Relaxed structures from a DFT study of interstitial Al at the Si core of the basal 90° Shockley partial in SiC (P63mc)

They can include metastable forms and reference structures, such as a clean host or a free molecule. Learned potentials proposed many of the starting structures, and made any amorphous part.

The defect in the dipole's cell (AlC448Si448, charge -1), relaxed in r2SCAN:
897
Lattice="19.5527 -20.1928 -1.5565 17.7566 20.1928 1.5522 0 0 12.3107" pbc="T T T"
Si 8.974 -2.386 -0.183
C 8.889 -5.503 -0.062
C 17.591 -17.964 -0.02
Si 19.379 -17.342 -0.013
C 19.462 -15.449 -0.013
Si 15.945 -14.793 -0.016
Si 21.249 -14.825 -0.012
C 15.973 -12.902 -0.013
C 21.286 -12.923 -0.012
Si 14.208 -12.272 -0.015
Si 19.515 -12.288 -0.012
Si 24.855 -12.312 -0.018
C 14.205 -10.398 -0.014
C 19.52 -10.397 -0.01
C 24.865 -10.403 -0.011
Si 12.43 -9.786 -0.015
Si 17.743 -9.765 -0.01
Si 23.084 -9.758 -0.01
Si 28.435 -9.767 -0.013
C 12.41 -7.913 -0.018
C 17.717 -7.873 -0.008
C 23.072 -7.85 -0.005
C 28.446 -7.846 -0.004
Si 8.883 -7.352 -0.034
Si 14.169 -7.28 -0.011
Si 19.486 -7.242 -0.005
Si 24.857 -7.203 -0.005
Si 30.237 -7.21 -0.015
C 14.126 -5.404 -0.006
C 19.426 -5.353 0
C 24.823 -5.295 0.004
C 30.265 -5.294 -0.018
Si 10.643 -4.886 -0.017
Si 5.41 -4.812 -0.021
Si 15.87 -4.747 -0.001
Si 21.191 -4.71 0.001
Si 32.085 -4.691 -0.012
Si 26.617 -4.629 0.032
C 10.652 -3.055 -0.006
C 5.495 -2.926 -0.018
C 15.768 -2.856 0.008
C 21.06 -2.816 0.009
C 32.173 -2.786 -0.019
Si 13.985 -2.253 0.008
Si 3.796 -2.238 0.01
Si 19.25 -2.199 0.009
Si 24.626 -2.122 0.034
Si 30.379 -2.116 -0.036
C 13.78 -0.365 0.033
C 19.026 -0.313 0.015
C 24.201 -0.256 0.006
C 36.016 -0.302 -0.014
Si 17.225 0.311 0.022
C 26.554 -2.701 0.108
C 4.064 -0.346 0.069
Si 5.938 0.243 0.122
Si 11.989 0.229 0.075
Si 27.121 0.545 0.451
Si 9.406 0.205 1.204
C 8.074 -3.028 1.364
C 8.969 2.095 1.415
C 20.246 -17.979 1.527
C 22.127 -15.467 1.528
C 16.814 -15.429 1.522
Si 23.925 -14.852 1.522
Si 18.591 -14.807 1.524
C 13.328 -12.876 1.525
C 18.627 -12.911 1.526
C 23.956 -12.942 1.522
Si 16.86 -12.279 1.524
Si 22.181 -12.296 1.526
C 11.55 -10.403 1.524
C 16.86 -10.396 1.526
C 22.191 -10.397 1.529
C 27.54 -10.416 1.524
Si 9.773 -9.803 1.524
Si 15.085 -9.773 1.526
Si 20.409 -9.762 1.529
Si 25.761 -9.757 1.527
C 9.764 -7.939 1.512
C 15.06 -7.89 1.527
C 20.387 -7.864 1.533
C 25.762 -7.838 1.533
Si 11.529 -7.322 1.527
Si 16.821 -7.255 1.531
Si 22.165 -7.227 1.534
Si 27.552 -7.194 1.536
C 6.258 -5.455 1.516
C 11.507 -5.462 1.531
C 16.766 -5.371 1.537
C 22.11 -5.334 1.539
C 27.559 -5.28 1.545
Si 8.03 -4.876 1.458
Si 13.239 -4.785 1.533
Si 18.519 -4.726 1.539
Si 23.886 -4.679 1.542
Si 29.388 -4.66 1.534
C 2.897 -2.872 1.54
C 13.165 -2.895 1.546
C 18.398 -2.834 1.547
C 29.46 -2.763 1.532
Si 6.375 -2.358 1.527
Si 11.395 -2.31 1.529
Si 21.919 -2.178 1.548
Si 33.12 -2.174 1.525
C 1.359 -0.317 1.542
C 33.367 -0.279 1.495
Si 35.171 0.336 1.52
Si 29.957 0.395 1.501
Si 25.034 0.542 1.471
C 3.362 2.193 1.548
C 30.095 2.291 1.54
Si 5.188 2.796 1.543
Si 10.753 2.757 1.518
Si 31.869 2.896 1.533
C 5.253 4.696 1.535
C 10.689 4.659 1.533
C 16.066 4.713 1.548
C 31.926 4.784 1.536
Si 7.059 5.307 1.51
Si 12.47 5.316 1.543
Si 17.837 5.356 1.549
Si 28.425 5.466 1.54
C 7.079 7.226 1.528
C 12.446 7.224 1.544
C 17.798 7.251 1.547
C 23.114 7.29 1.548
C 28.425 7.331 1.538
Si 10.656 7.852 1.54
Si 16.013 7.87 1.546
Si 21.339 7.89 1.547
Si 26.65 7.927 1.545
C 10.66 9.766 1.545
C 16.008 9.764 1.546
C 21.327 9.768 1.544
C 26.644 9.785 1.538
Si 14.23 10.403 1.546
Si 19.557 10.397 1.545
Si 24.866 10.387 1.541
C 14.255 12.308 1.548
C 19.573 12.287 1.545
C 24.865 12.253 1.536
Si 16.042 12.931 1.547
Si 21.347 12.9 1.543
C 16.101 14.824 1.549
C 21.392 14.781 1.543
Si 17.895 15.45 1.549
Si 16.262 17.995 1.55
C 23.753 -2.786 1.551
Si 16.601 -2.216 1.551
Si 27.657 -2.113 1.59
C 11.154 -0.42 1.596
C 16.38 -0.33 1.571
C 21.653 -0.294 1.552
Si 3.161 0.302 1.563
Si 14.564 0.285 1.591
Si 19.87 0.327 1.555
C 14.378 2.178 1.556
C 19.713 2.222 1.552
C 24.894 2.405 1.562
Si 16.15 2.822 1.553
Si 21.458 2.867 1.551
Si 26.648 3.016 1.59
C 21.389 4.753 1.551
C 26.658 4.868 1.567
Si 23.139 5.411 1.553
C 18.013 17.347 1.555
C 28.203 -0.257 1.678
C 6.75 -0.523 1.759
C 8.28 -0.527 2.473
Si 8.809 -2.357 2.908
Si 8.882 -7.338 3.046
C 8.878 -5.478 3.022
C 26.564 -2.696 3.047
C 24.33 -0.236 3.034
C 30.804 -0.236 3.02
Si 7.944 2.719 2.973
C 7.957 4.64 3.027
C 17.597 -17.96 3.056
Si 19.381 -17.339 3.063
C 19.463 -15.446 3.063
Si 15.96 -14.775 3.062
Si 21.248 -14.822 3.064
C 15.982 -12.891 3.064
C 21.286 -12.921 3.064
Si 14.214 -12.269 3.064
Si 19.515 -12.287 3.065
Si 24.857 -12.313 3.059
C 14.208 -10.397 3.065
C 19.52 -10.396 3.067
C 24.867 -10.404 3.065
Si 12.433 -9.791 3.064
Si 17.742 -9.765 3.067
Si 23.085 -9.758 3.068
Si 28.435 -9.765 3.065
C 12.417 -7.923 3.06
C 17.716 -7.873 3.07
C 23.073 -7.849 3.072
C 28.447 -7.845 3.072
Si 14.172 -7.282 3.065
Si 19.485 -7.242 3.072
Si 24.858 -7.202 3.073
Si 30.237 -7.208 3.077
C 14.129 -5.405 3.068
C 19.426 -5.354 3.077
C 24.826 -5.294 3.075
C 30.267 -5.294 3.085
Si 5.411 -4.818 3.066
Si 10.617 -4.83 3.051
Si 15.87 -4.746 3.076
Si 21.191 -4.71 3.079
Si 32.09 -4.694 3.075
Si 26.621 -4.626 3.069
C 5.5 -2.94 3.073
C 10.575 -2.936 3.059
C 15.763 -2.853 3.086
C 21.06 -2.818 3.084
C 32.189 -2.796 3.077
Si 3.79 -2.248 3.08
Si 13.975 -2.247 3.091
Si 19.252 -2.2 3.086
Si 24.66 -2.121 3.057
Si 30.41 -2.11 3.079
C 3.979 -0.35 3.108
C 13.693 -0.365 3.147
C 19.034 -0.315 3.092
C 36.034 -0.302 3.058
Si 5.77 0.24 3.146
Si 0.523 0.321 3.084
Si 17.239 0.311 3.099
Si 22.518 0.355 3.068
Si 32.57 0.362 3.052
C 6.074 2.13 3.067
C 11.661 2.12 3.09
C 17.065 2.205 3.091
C 22.34 2.249 3.092
C 32.724 2.26 3.066
C 27.533 2.395 3.114
Si 2.497 2.83 3.09
Si 13.451 2.783 3.095
Si 18.82 2.843 3.09
Si 24.054 2.944 3.106
Si 34.498 2.871 3.07
Si 29.291 3.005 3.074
C 13.377 4.681 3.085
C 18.738 4.731 3.088
C 24.023 4.815 3.102
C 29.303 4.86 3.072
Si 9.761 5.278 3.067
Si 15.157 5.336 3.087
Si 20.499 5.374 3.09
Si 31.076 5.441 3.075
Si 25.774 5.467 3.097
C 9.76 7.205 3.077
C 15.123 7.238 3.086
C 20.462 7.264 3.087
C 25.765 7.329 3.086
Si 7.979 7.861 3.071
Si 13.334 7.86 3.085
Si 18.683 7.879 3.086
Si 23.99 7.91 3.087
Si 29.312 7.926 3.077
C 13.334 9.765 3.085
C 18.673 9.765 3.084
C 23.981 9.775 3.081
Si 11.555 10.417 3.083
Si 16.899 10.4 3.085
Si 22.209 10.393 3.083
C 11.573 12.339 3.087
C 16.921 12.297 3.085
C 22.217 12.272 3.081
Si 18.701 12.918 3.085
Si 23.99 12.87 3.075
Si 13.369 12.952 3.086
C 18.758 14.807 3.086
C 13.417 14.851 3.086
Si 20.542 15.427 3.085
Si 15.225 15.468 3.087
C 15.336 17.367 3.087
Si 18.92 17.979 3.092
Si 11.818 0.22 3.191
Si 27.839 0.564 3.295
Si 8.341 0.214 4.295
C 8.059 -3.006 4.498
Si 29.996 0.559 4.535
C 8.798 2.081 4.504
C 20.243 -17.977 4.603
C 22.126 -15.465 4.602
C 16.82 -15.424 4.6
Si 18.595 -14.805 4.603
Si 23.924 -14.85 4.597
C 13.331 -12.871 4.604
C 18.629 -12.909 4.605
C 23.956 -12.941 4.598
Si 16.862 -12.277 4.605
Si 22.181 -12.297 4.602
C 11.55 -10.405 4.603
C 16.861 -10.394 4.606
C 22.19 -10.399 4.605
C 27.54 -10.415 4.601
Si 9.774 -9.805 4.599
Si 15.086 -9.77 4.604
Si 20.409 -9.762 4.607
Si 25.761 -9.757 4.604
C 9.765 -7.942 4.585
C 15.06 -7.887 4.605
C 20.387 -7.863 4.61
C 25.759 -7.84 4.61
Si 11.527 -7.32 4.591
Si 16.822 -7.255 4.609
Si 22.165 -7.227 4.612
Si 27.549 -7.189 4.608
C 6.258 -5.462 4.598
C 11.505 -5.456 4.584
C 16.766 -5.371 4.614
C 22.113 -5.332 4.614
C 27.541 -5.273 4.608
Si 8.021 -4.867 4.558
Si 13.246 -4.797 4.607
Si 18.521 -4.727 4.617
Si 23.892 -4.674 4.614
Si 29.342 -4.605 4.613
C 2.898 -2.866 4.621
C 13.178 -2.917 4.619
C 18.401 -2.835 4.624
C 23.775 -2.771 4.605
C 29.339 -2.63 4.605
Si 11.413 -2.363 4.63
Si 6.379 -2.299 4.609
Si 16.605 -2.217 4.626
Si 21.937 -2.18 4.614
Si 33.145 -2.173 4.607
Si 27.362 -2.082 4.644
C 1.372 -0.317 4.637
C 16.396 -0.331 4.634
C 21.687 -0.295 4.612
C 33.431 -0.281 4.569
C 26.809 -0.236 4.565
Si 14.59 0.287 4.647
Si 19.886 0.326 4.624
Si 35.199 0.337 4.595
Si 25.089 0.409 4.597
C 3.376 2.188 4.633
C 14.395 2.18 4.629
C 19.716 2.22 4.629
C 24.955 2.305 4.626
C 30.161 2.418 4.601
Si 10.683 2.685 4.602
Si 5.207 2.782 4.627
Si 16.158 2.825 4.629
Si 21.46 2.864 4.631
Si 31.913 2.946 4.606
Si 26.66 3.021 4.632
C 10.656 4.618 4.613
C 5.261 4.686 4.616
C 16.07 4.714 4.626
C 21.392 4.751 4.63
C 31.952 4.821 4.612
C 26.66 4.868 4.627
Si 7.067 5.294 4.589
Si 12.453 5.296 4.62
Si 17.839 5.357 4.627
Si 23.141 5.416 4.635
Si 28.431 5.466 4.619
C 7.082 7.219 4.606
C 12.437 7.214 4.621
C 17.799 7.252 4.625
C 23.114 7.292 4.628
C 28.428 7.331 4.617
Si 10.654 7.853 4.617
Si 16.014 7.871 4.624
Si 21.339 7.891 4.626
Si 26.65 7.919 4.625
C 10.66 9.767 4.62
C 16.009 9.765 4.623
C 21.327 9.768 4.622
C 26.643 9.78 4.617
Si 14.231 10.405 4.623
Si 19.557 10.397 4.623
Si 24.868 10.387 4.618
C 14.255 12.31 4.624
C 19.572 12.286 4.623
C 24.867 12.257 4.613
Si 16.042 12.931 4.624
Si 21.347 12.898 4.621
C 16.102 14.824 4.624
C 21.391 14.779 4.622
Si 17.896 15.451 4.626
C 18.016 17.348 4.629
Si 16.266 17.994 4.625
C 6.597 -0.403 4.688
Si 3.188 0.297 4.665
C 11.023 -0.534 4.84
C 9.482 -0.554 5.516
Si 27.783 0.642 5.831
Si 8.974 -2.386 5.973
C 30.87 -0.204 6.022
C 17.597 -17.962 6.136
Si 19.382 -17.341 6.143
C 19.464 -15.447 6.143
Si 15.951 -14.787 6.138
Si 21.25 -14.824 6.143
C 15.978 -12.897 6.142
C 21.287 -12.923 6.142
Si 14.213 -12.266 6.142
Si 19.516 -12.287 6.143
Si 24.855 -12.311 6.137
C 14.207 -10.394 6.143
C 19.521 -10.396 6.145
C 24.865 -10.403 6.143
Si 12.43 -9.786 6.141
Si 17.743 -9.764 6.145
Si 23.081 -9.762 6.146
Si 28.433 -9.761 6.142
C 12.41 -7.913 6.137
C 17.717 -7.872 6.148
C 23.066 -7.858 6.15
C 28.442 -7.836 6.148
Si 8.883 -7.352 6.121
Si 14.17 -7.281 6.145
Si 19.487 -7.242 6.15
Si 30.237 -7.208 6.137
C 8.889 -5.503 6.094
C 30.269 -5.304 6.129
Si 10.643 -4.886 6.138
Si 5.41 -4.812 6.135
Si 26.589 -4.653 6.14
Si 32.086 -4.681 6.141
C 10.652 -3.055 6.15
C 5.495 -2.926 6.137
C 26.462 -2.787 6.095
C 32.188 -2.786 6.125
Si 30.372 -2.067 6.148
C 24.289 -0.259 6.138
C 36.03 -0.302 6.144
Si 32.607 0.376 6.092
C 11.688 2.121 6.145
C 32.736 2.273 6.141
C 27.534 2.438 6.148
Si 7.955 2.723 6.092
Si 34.505 2.878 6.15
Si 29.296 3.007 6.143
C 7.961 4.643 6.127
Si 9.761 5.283 6.147
Si 7.979 7.862 6.149
Si 24.848 -7.214 6.151
C 14.127 -5.404 6.15
C 19.429 -5.353 6.154
C 24.805 -5.321 6.154
Si 15.871 -4.748 6.154
Si 21.195 -4.71 6.155
C 15.768 -2.857 6.164
C 21.074 -2.815 6.158
Si 13.985 -2.253 6.164
Si 3.795 -2.238 6.166
Si 19.259 -2.201 6.162
Si 24.655 -2.148 6.163
C 13.78 -0.366 6.189
C 4.062 -0.346 6.226
C 19.043 -0.315 6.167
Si 11.989 0.229 6.23
Si 0.512 0.323 6.164
Si 17.234 0.31 6.176
Si 22.508 0.347 6.154
C 6.104 2.139 6.184
C 17.064 2.204 6.17
C 22.351 2.245 6.165
Si 2.493 2.834 6.165
Si 13.463 2.795 6.158
Si 18.822 2.84 6.169
Si 24.077 2.923 6.165
C 13.382 4.688 6.16
C 18.739 4.729 6.166
C 24.034 4.796 6.166
C 29.31 4.866 6.158
Si 15.159 5.339 6.162
Si 20.5 5.372 6.167
Si 25.789 5.438 6.181
Si 31.079 5.447 6.153
C 9.761 7.208 6.154
C 15.124 7.24 6.162
C 20.462 7.262 6.165
C 25.771 7.31 6.168
Si 13.335 7.86 6.159
Si 18.683 7.878 6.164
Si 23.995 7.902 6.166
Si 29.313 7.925 6.158
C 13.336 9.763 6.16
C 18.673 9.765 6.163
C 23.984 9.77 6.159
Si 11.557 10.413 6.16
Si 16.899 10.4 6.163
Si 22.212 10.39 6.16
C 11.578 12.325 6.162
C 16.921 12.297 6.163
C 22.218 12.27 6.159
Si 13.37 12.95 6.164
Si 18.7 12.919 6.163
Si 23.991 12.866 6.154
C 13.425 14.846 6.165
C 18.757 14.808 6.164
Si 20.542 15.43 6.164
Si 15.23 15.466 6.165
C 15.354 17.362 6.162
Si 18.92 17.979 6.173
Si 5.936 0.243 6.278
C 28.506 -0.436 6.993
Si 9.406 0.205 7.359
C 8.073 -3.028 7.52
Si 30.018 0.427 7.538
Si 8.029 -4.876 7.614
C 8.969 2.095 7.57
C 20.243 -17.98 7.686
C 22.126 -15.467 7.684
C 16.814 -15.429 7.677
Si 23.924 -14.852 7.678
Si 18.591 -14.808 7.68
C 13.332 -12.872 7.68
C 18.627 -12.911 7.681
C 23.956 -12.942 7.678
Si 16.861 -12.278 7.681
Si 22.181 -12.298 7.682
C 11.55 -10.406 7.681
C 16.861 -10.395 7.683
C 22.189 -10.401 7.684
C 27.54 -10.414 7.679
Si 9.773 -9.805 7.678
Si 15.086 -9.772 7.683
Si 20.408 -9.764 7.685
Si 25.761 -9.757 7.683
C 9.764 -7.94 7.667
C 15.061 -7.89 7.683
C 20.385 -7.865 7.689
C 25.759 -7.84 7.688
Si 11.529 -7.323 7.682
Si 16.822 -7.255 7.687
Si 22.163 -7.231 7.69
Si 27.547 -7.179 7.691
C 6.258 -5.456 7.672
C 11.507 -5.462 7.687
C 16.767 -5.371 7.692
C 22.108 -5.337 7.694
C 27.547 -5.256 7.701
Si 13.239 -4.786 7.688
Si 18.522 -4.727 7.694
Si 23.888 -4.689 7.695
Si 29.419 -4.668 7.696
C 2.895 -2.871 7.696
C 13.164 -2.895 7.702
C 18.404 -2.834 7.7
C 23.769 -2.79 7.7
C 29.574 -2.824 7.7
Si 6.375 -2.358 7.682
Al 27.621 -2.37 7.657
Si 11.394 -2.31 7.685
Si 16.605 -2.217 7.705
Si 21.938 -2.182 7.7
Si 33.124 -2.175 7.672
C 1.356 -0.317 7.704
C 16.383 -0.331 7.722
C 21.686 -0.295 7.703
C 33.4 -0.278 7.656
Si 3.16 0.302 7.722
Si 14.565 0.285 7.744
Si 19.888 0.325 7.706
Si 35.185 0.336 7.681
Si 25.009 0.469 7.683
C 3.361 2.194 7.705
C 14.379 2.178 7.71
C 19.721 2.22 7.706
C 24.926 2.338 7.714
C 30.098 2.326 7.681
Si 5.187 2.796 7.7
Si 10.753 2.758 7.673
Si 16.151 2.822 7.707
Si 21.468 2.861 7.706
Si 26.685 2.931 7.742
Si 31.878 2.91 7.68
C 5.253 4.696 7.691
C 10.689 4.659 7.689
C 16.066 4.712 7.703
C 21.395 4.748 7.706
C 26.674 4.817 7.721
C 31.937 4.796 7.688
Si 7.059 5.307 7.665
Si 12.47 5.316 7.698
Si 17.837 5.355 7.703
Si 23.149 5.399 7.709
Si 28.429 5.462 7.699
C 7.08 7.227 7.684
C 12.445 7.226 7.699
C 17.797 7.251 7.702
C 23.118 7.281 7.704
C 28.425 7.328 7.696
Si 10.655 7.854 7.695
Si 16.013 7.871 7.702
Si 21.342 7.886 7.702
Si 26.652 7.919 7.702
C 10.659 9.769 7.699
C 16.008 9.764 7.701
C 21.329 9.765 7.7
C 26.644 9.78 7.693
Si 14.23 10.403 7.701
Si 19.558 10.396 7.701
Si 24.868 10.384 7.696
C 14.253 12.308 7.703
C 19.573 12.286 7.701
C 24.866 12.252 7.691
Si 16.041 12.93 7.703
Si 21.348 12.898 7.698
C 16.1 14.823 7.704
C 21.392 14.78 7.699
Si 17.894 15.45 7.704
C 18.016 17.345 7.709
Si 16.266 17.994 7.704
C 11.153 -0.421 7.751
C 6.749 -0.523 7.914
Si 27.078 -0.167 8.062
C 8.279 -0.527 8.628
Si 8.809 -2.357 9.063
C 30.775 -0.236 9.125
Si 7.944 2.719 9.129
C 17.583 -17.962 9.213
Si 19.374 -17.341 9.22
C 19.459 -15.448 9.22
Si 15.956 -14.779 9.218
Si 21.246 -14.824 9.221
C 15.981 -12.894 9.22
C 21.285 -12.923 9.221
Si 14.212 -12.273 9.221
Si 19.514 -12.288 9.222
Si 24.857 -12.314 9.215
C 14.208 -10.4 9.222
C 19.52 -10.397 9.224
C 24.866 -10.405 9.221
Si 12.433 -9.792 9.219
Si 17.742 -9.766 9.223
Si 23.082 -9.763 9.224
Si 28.433 -9.761 9.22
C 12.417 -7.923 9.216
C 17.716 -7.874 9.226
C 23.067 -7.858 9.228
C 28.442 -7.838 9.229
Si 8.882 -7.339 9.201
Si 14.172 -7.282 9.22
Si 19.486 -7.243 9.228
Si 24.849 -7.213 9.227
Si 30.238 -7.214 9.238
C 8.878 -5.479 9.176
C 14.13 -5.405 9.223
C 19.427 -5.354 9.233
C 24.806 -5.32 9.233
Si 5.41 -4.818 9.221
Si 10.617 -4.83 9.207
Si 15.87 -4.746 9.231
Si 21.194 -4.711 9.234
Si 32.089 -4.692 9.231
C 5.5 -2.941 9.229
C 10.575 -2.936 9.214
C 15.764 -2.853 9.24
C 21.07 -2.818 9.239
C 32.2 -2.794 9.24
Si 3.789 -2.248 9.236
Si 13.976 -2.247 9.246
Si 19.257 -2.2 9.239
Si 24.656 -2.152 9.242
Si 30.407 -2.125 9.207
C 19.035 -0.315 9.239
C 36.023 -0.302 9.23
Si 0.517 0.321 9.248
Si 17.24 0.311 9.249
Si 32.554 0.361 9.181
C 6.074 2.13 9.223
C 11.661 2.12 9.245
C 17.065 2.205 9.244
C 32.717 2.26 9.217
Si 2.495 2.83 9.247
Si 13.451 2.783 9.249
Si 18.821 2.842 9.242
Si 34.493 2.871 9.222
Si 29.304 3.017 9.239
C 7.957 4.641 9.183
C 13.377 4.681 9.24
C 18.739 4.73 9.241
C 29.314 4.869 9.231
Si 9.761 5.279 9.223
Si 15.156 5.336 9.242
Si 20.499 5.373 9.242
Si 31.081 5.447 9.228
C 9.76 7.206 9.233
C 15.122 7.238 9.241
C 20.462 7.262 9.24
C 25.77 7.309 9.241
Si 7.979 7.862 9.226
Si 13.334 7.861 9.24
Si 18.683 7.878 9.24
Si 23.995 7.902 9.24
Si 29.313 7.922 9.235
C 13.334 9.765 9.24
C 18.673 9.765 9.239
C 23.984 9.77 9.236
Si 11.554 10.419 9.238
Si 16.899 10.4 9.24
Si 22.212 10.39 9.238
C 11.571 12.338 9.242
C 16.921 12.297 9.241
C 22.218 12.27 9.237
Si 18.7 12.918 9.24
Si 23.99 12.869 9.23
Si 13.366 12.954 9.241
C 18.757 14.807 9.242
C 13.415 14.851 9.242
Si 20.541 15.427 9.24
Si 15.224 15.469 9.242
C 15.342 17.365 9.242
Si 18.918 17.979 9.249
C 30.271 -5.315 9.254
Si 26.591 -4.646 9.269
C 26.472 -2.783 9.345
C 3.979 -0.35 9.264
C 13.694 -0.365 9.301
C 24.294 -0.258 9.254
Si 5.77 0.24 9.302
Si 11.818 0.22 9.346
Si 22.501 0.348 9.256
C 22.346 2.244 9.25
Si 24.074 2.915 9.261
C 24.032 4.793 9.254
Si 25.787 5.437 9.252
C 27.555 2.45 9.352
Si 27.838 0.67 9.92
Si 8.342 0.214 10.45
Si 30 0.538 10.631
C 9.765 -7.942 10.739
Si 11.527 -7.32 10.745
C 11.505 -5.456 10.739
Si 8.021 -4.867 10.713
C 8.059 -3.007 10.653
C 33.363 -0.278 10.742
C 8.798 2.081 10.66
Si 7.067 5.294 10.745
C 20.239 -17.978 10.758
C 22.124 -15.466 10.758
C 16.811 -15.432 10.757
Si 23.923 -14.85 10.752
Si 18.589 -14.809 10.76
C 13.324 -12.886 10.759
C 18.626 -12.913 10.761
C 23.956 -12.941 10.754
Si 16.86 -12.28 10.761
Si 22.18 -12.298 10.759
C 11.551 -10.405 10.757
C 16.86 -10.396 10.762
C 22.19 -10.399 10.763
C 27.54 -10.415 10.757
Si 9.774 -9.805 10.752
Si 15.085 -9.772 10.76
Si 20.409 -9.763 10.763
Si 25.76 -9.758 10.761
C 15.06 -7.888 10.761
C 20.387 -7.864 10.767
C 25.759 -7.84 10.767
Si 16.821 -7.255 10.765
Si 22.165 -7.228 10.767
Si 27.548 -7.191 10.774
C 6.258 -5.462 10.753
C 16.766 -5.37 10.769
C 22.112 -5.333 10.774
C 27.54 -5.276 10.793
Si 13.246 -4.796 10.762
Si 18.521 -4.727 10.772
Si 23.891 -4.677 10.774
Si 29.336 -4.613 10.765
C 2.898 -2.866 10.776
C 13.179 -2.917 10.773
C 18.402 -2.834 10.778
C 23.764 -2.778 10.79
C 29.333 -2.634 10.761
Si 11.414 -2.363 10.785
Si 6.379 -2.299 10.765
Si 16.605 -2.216 10.779
Si 21.926 -2.179 10.784
Si 33.136 -2.175 10.759
Si 27.337 -2.08 10.834
C 6.598 -0.403 10.843
C 1.371 -0.318 10.795
C 16.395 -0.33 10.786
C 21.644 -0.297 10.777
Si 3.187 0.297 10.822
Si 14.59 0.287 10.801
Si 19.865 0.326 10.78
Si 35.164 0.338 10.76
Si 25.066 0.389 10.814
C 3.375 2.188 10.789
C 14.394 2.181 10.783
C 19.71 2.221 10.783
C 24.951 2.296 10.803
C 30.159 2.394 10.768
Si 10.684 2.685 10.757
Si 5.207 2.781 10.783
Si 16.158 2.825 10.782
Si 21.454 2.866 10.782
Si 31.906 2.941 10.762
Si 26.657 3.015 10.849
C 10.656 4.619 10.768
C 5.26 4.686 10.771
C 16.07 4.714 10.78
C 21.39 4.753 10.781
C 31.948 4.815 10.767
C 26.652 4.865 10.813
Si 12.453 5.296 10.775
Si 17.839 5.357 10.78
Si 23.14 5.415 10.781
Si 28.427 5.454 10.779
C 7.082 7.219 10.761
C 12.437 7.214 10.776
C 17.799 7.252 10.779
C 23.114 7.291 10.779
C 28.427 7.323 10.776
Si 10.654 7.854 10.772
Si 16.014 7.871 10.779
Si 21.339 7.89 10.779
Si 26.65 7.916 10.778
C 10.659 9.769 10.776
C 16.008 9.765 10.778
C 21.327 9.768 10.777
C 26.643 9.777 10.77
Si 14.23 10.405 10.778
Si 19.557 10.397 10.778
Si 24.868 10.386 10.772
C 14.253 12.31 10.779
C 19.572 12.286 10.779
C 24.867 12.256 10.768
Si 16.041 12.932 10.78
Si 21.346 12.898 10.776
C 16.1 14.825 10.781
C 21.391 14.779 10.777
Si 17.894 15.451 10.781
C 18.013 17.349 10.787
Si 16.262 17.995 10.782
C 11.023 -0.534 10.995
C 26.813 -0.237 11.115
C 9.482 -0.554 11.671
C 30.679 -0.221 12.221
Si 7.956 2.723 12.247
Si 0.505 0.322 12.318
Si 22.459 0.349 12.316
Si 32.517 0.37 12.269
C 6.104 2.139 12.339
C 11.688 2.121 12.3
C 17.06 2.204 12.326
C 22.332 2.249 12.32
C 32.712 2.26 12.301
Si 2.491 2.833 12.32
Si 13.464 2.795 12.313
Si 18.817 2.842 12.323
Si 24.052 2.942 12.32
Si 29.267 2.947 12.321
Si 34.491 2.869 12.307
C 7.961 4.643 12.282
C 13.382 4.688 12.315
C 18.737 4.73 12.321
C 24.02 4.812 12.318
C 29.293 4.823 12.316
Si 9.761 5.282 12.302
Si 15.16 5.339 12.317
Si 20.498 5.374 12.321
Si 31.066 5.427 12.308
Si 25.772 5.464 12.336
C 9.761 7.208 12.31
C 15.125 7.239 12.317
C 20.462 7.264 12.319
C 25.764 7.327 12.323
Si 7.98 7.862 12.303
Si 13.335 7.859 12.314
Si 18.682 7.879 12.319
Si 23.989 7.909 12.318
Si 29.312 7.925 12.311
C 13.336 9.762 12.316
C 18.672 9.765 12.317
C 23.981 9.775 12.313
Si 11.557 10.41 12.318
Si 16.898 10.4 12.318
Si 22.209 10.392 12.315
C 11.579 12.321 12.323
C 16.92 12.298 12.318
C 22.217 12.271 12.314
Si 13.37 12.948 12.321
Si 18.7 12.919 12.318
Si 23.991 12.866 12.309
C 13.423 14.846 12.323
C 18.757 14.809 12.319
Si 20.542 15.43 12.319
Si 15.228 15.467 12.321
C 15.347 17.366 12.324
Si 18.919 17.98 12.329
C 27.503 2.359 12.388
